Relaxed structures from a DFT study of the reaction H* + H* → H2(g) (recombinative desorption) at two bonded surface atoms (Ga-H and N-H) on otherwise clean Al0.5Ga0.5N(10-10)

They can include metastable forms and reference structures, such as a clean host or a free molecule. Learned potentials proposed many of the starting structures, and made any amorphous part.

A slab (Al23Ga25H18N48), relaxed in r2SCAN+rVV10 with the first 48 atoms held:
114
Lattice="12.5614 0 0 0 10.1469 0 0 0 22.5" pbc="T T F"
H 0 4.567 6
H 3.14 4.571 6.01
H 6.281 4.567 6
H 9.421 4.567 6
H 0 9.644 6.01
H 3.14 9.641 6
H 6.281 9.644 6.01
H 9.421 9.644 6.01
H 0 2.247 6.54
H 3.14 2.247 6.54
H 6.281 2.247 6.54
H 9.421 2.247 6.54
H 0 7.321 6.54
H 3.14 7.321 6.54
H 6.281 7.321 6.54
H 9.421 7.321 6.54
Ga 0 0 7.497
Al 3.14 0 7.497
Ga 6.281 0 7.497
Ga 9.421 0 7.497
N 0 1.924 7.497
N 3.14 1.924 7.497
N 6.281 1.924 7.497
N 9.421 1.924 7.497
Al 0 5.073 7.497
Ga 3.14 5.073 7.497
Al 6.281 5.073 7.497
Al 9.421 5.073 7.497
N 0 6.997 7.497
N 3.14 6.997 7.497
N 6.281 6.997 7.497
N 9.421 6.997 7.497
Ga 1.57 2.537 8.403
Al 4.71 2.537 8.403
Ga 7.851 2.537 8.403
Al 10.991 2.537 8.403
N 1.57 4.461 8.403
N 4.71 4.461 8.403
N 7.851 4.461 8.403
N 10.991 4.461 8.403
Al 1.57 7.61 8.403
Ga 4.71 7.61 8.403
Al 7.851 7.61 8.403
Ga 10.991 7.61 8.403
N 1.57 9.534 8.403
N 4.71 9.534 8.403
N 7.851 9.534 8.403
N 10.991 9.534 8.403
N 1.617 1.913 10.237
N 4.672 1.883 10.164
N 7.837 1.91 10.224
N 10.995 1.915 10.175
Al 1.59 5.04 10.205
Al 4.704 5.029 10.198
Al 7.837 5.04 10.206
Ga 10.995 5.056 10.241
N 4.678 6.926 10.216
N 1.569 6.967 10.187
N 7.88 6.957 10.174
Ga 1.583 10.105 10.249
Al 4.702 10.113 10.208
Ga 7.846 10.111 10.244
N 10.998 7.015 10.255
Ga 10.995 10.096 10.251
Ga 0.015 2.547 11.088
Al 3.172 2.531 11.098
Ga 6.235 2.527 11.121
Ga 9.42 2.553 11.098
N 3.157 4.436 11.103
N 0.051 4.473 11.119
N 6.262 4.49 11.115
N 9.375 4.48 11.124
Al 0.014 7.597 11.085
Al 3.132 7.588 11.052
Ga 6.278 7.618 11.063
Al 9.417 7.589 11.088
N 3.187 9.458 11.096
N 6.233 9.549 11.143
N 0.011 9.484 11.195
N 9.415 9.465 11.151
N 3.178 1.912 12.888
Al 3.115 5.03 12.921
Al 6.306 5.041 12.939
N 3.17 6.928 12.886
N 0.004 6.965 12.915
N 9.388 6.986 12.932
N 6.249 1.852 12.962
N 9.441 1.897 12.989
N 12.538 1.861 12.979
N 6.283 6.924 12.969
Al 0.008 10.116 13.037
Ga 3.172 10.118 13.022
Al 6.27 10.105 13.028
Ga 0.006 5.032 13.061
Ga 9.418 5.037 13.061
Ga 9.397 10.098 13.066
Al 4.716 7.72 13.509
Al 10.998 2.634 13.608
Ga 1.594 2.655 13.585
Ga 7.82 2.661 13.608
Al 7.828 7.719 13.575
Ga 1.595 7.758 13.578
Ga 10.989 7.772 13.59
N 4.71 4.465 13.745
N 10.993 4.382 13.844
N 1.636 4.456 13.821
N 7.787 4.464 13.831
N 4.745 9.444 13.782
N 1.561 9.544 13.824
N 7.797 9.46 13.8
N 11.026 9.557 13.86
Ga 4.701 2.49 13.978
H 4.704 4.774 14.719
H 4.666 2.139 15.483

A slab (Al23Ga25H16N48), relaxed in r2SCAN+rVV10 with the first 48 atoms held:
112
Lattice="12.5614 0 0 0 10.1469 0 0 0 22.5" pbc="T T F"
H 0 4.567 6
H 3.14 4.571 6.01
H 6.281 4.567 6
H 9.421 4.567 6
H 0 9.644 6.01
H 3.14 9.641 6
H 6.281 9.644 6.01
H 9.421 9.644 6.01
H 0 2.247 6.54
H 3.14 2.247 6.54
H 6.281 2.247 6.54
H 9.421 2.247 6.54
H 0 7.321 6.54
H 3.14 7.321 6.54
H 6.281 7.321 6.54
H 9.421 7.321 6.54
Ga 0 0 7.497
Al 3.14 0 7.497
Ga 6.281 0 7.497
Ga 9.421 0 7.497
N 0 1.924 7.497
N 3.14 1.924 7.497
N 6.281 1.924 7.497
N 9.421 1.924 7.497
Al 0 5.073 7.497
Ga 3.14 5.073 7.497
Al 6.281 5.073 7.497
Al 9.421 5.073 7.497
N 0 6.997 7.497
N 3.14 6.997 7.497
N 6.281 6.997 7.497
N 9.421 6.997 7.497
Ga 1.57 2.537 8.403
Al 4.71 2.537 8.403
Ga 7.851 2.537 8.403
Al 10.991 2.537 8.403
N 1.57 4.461 8.403
N 4.71 4.461 8.403
N 7.851 4.461 8.403
N 10.991 4.461 8.403
Al 1.57 7.61 8.403
Ga 4.71 7.61 8.403
Al 7.851 7.61 8.403
Ga 10.991 7.61 8.403
N 1.57 9.534 8.403
N 4.71 9.534 8.403
N 7.851 9.534 8.403
N 10.991 9.534 8.403
N 1.609 1.906 10.234
N 4.673 1.886 10.172
N 7.846 1.9 10.223
N 10.995 1.911 10.172
Al 1.589 5.045 10.205
Al 4.703 5.026 10.209
Al 7.84 5.047 10.206
Ga 10.996 5.058 10.238
N 4.679 6.925 10.216
N 1.568 6.971 10.187
N 7.882 6.962 10.174
Ga 1.583 10.097 10.25
Al 4.703 10.11 10.211
Ga 7.845 10.101 10.247
N 10.998 7.016 10.253
Ga 10.995 10.094 10.251
Ga 0.01 2.548 11.086
Al 3.151 2.544 11.073
Ga 6.26 2.545 11.087
Ga 9.425 2.555 11.096
N 3.142 4.437 11.1
N 0.048 4.472 11.113
N 6.277 4.493 11.112
N 9.379 4.48 11.117
Al 0.015 7.596 11.085
Al 3.135 7.582 11.061
Ga 6.275 7.61 11.072
Al 9.418 7.589 11.087
N 3.189 9.457 11.1
N 0.011 9.482 11.196
N 6.23 9.547 11.151
N 9.416 9.463 11.153
N 3.155 1.885 12.891
N 3.167 6.937 12.887
N 0.003 6.964 12.914
N 9.392 6.984 12.93
N 6.273 1.827 12.97
N 9.442 1.89 12.986
N 12.537 1.854 12.975
Al 3.145 5.039 12.967
Al 6.277 5.048 12.986
N 6.288 6.932 12.967
Al 0.009 10.109 13.037
Ga 3.177 10.084 13.03
Al 6.266 10.074 13.04
Ga 0.004 5.032 13.05
Ga 9.422 5.036 13.052
Ga 9.397 10.092 13.067
Al 10.998 2.628 13.608
Ga 1.575 2.666 13.589
Ga 4.714 2.694 13.596
Ga 7.84 2.671 13.615
Ga 1.592 7.747 13.585
Al 4.716 7.682 13.557
Al 7.832 7.71 13.582
Ga 10.989 7.768 13.592
N 4.71 4.492 13.745
N 10.994 4.376 13.836
N 1.627 4.459 13.812
N 7.797 4.466 13.823
N 4.745 9.423 13.81
N 1.559 9.537 13.828
N 7.801 9.453 13.808
N 11.027 9.553 13.861
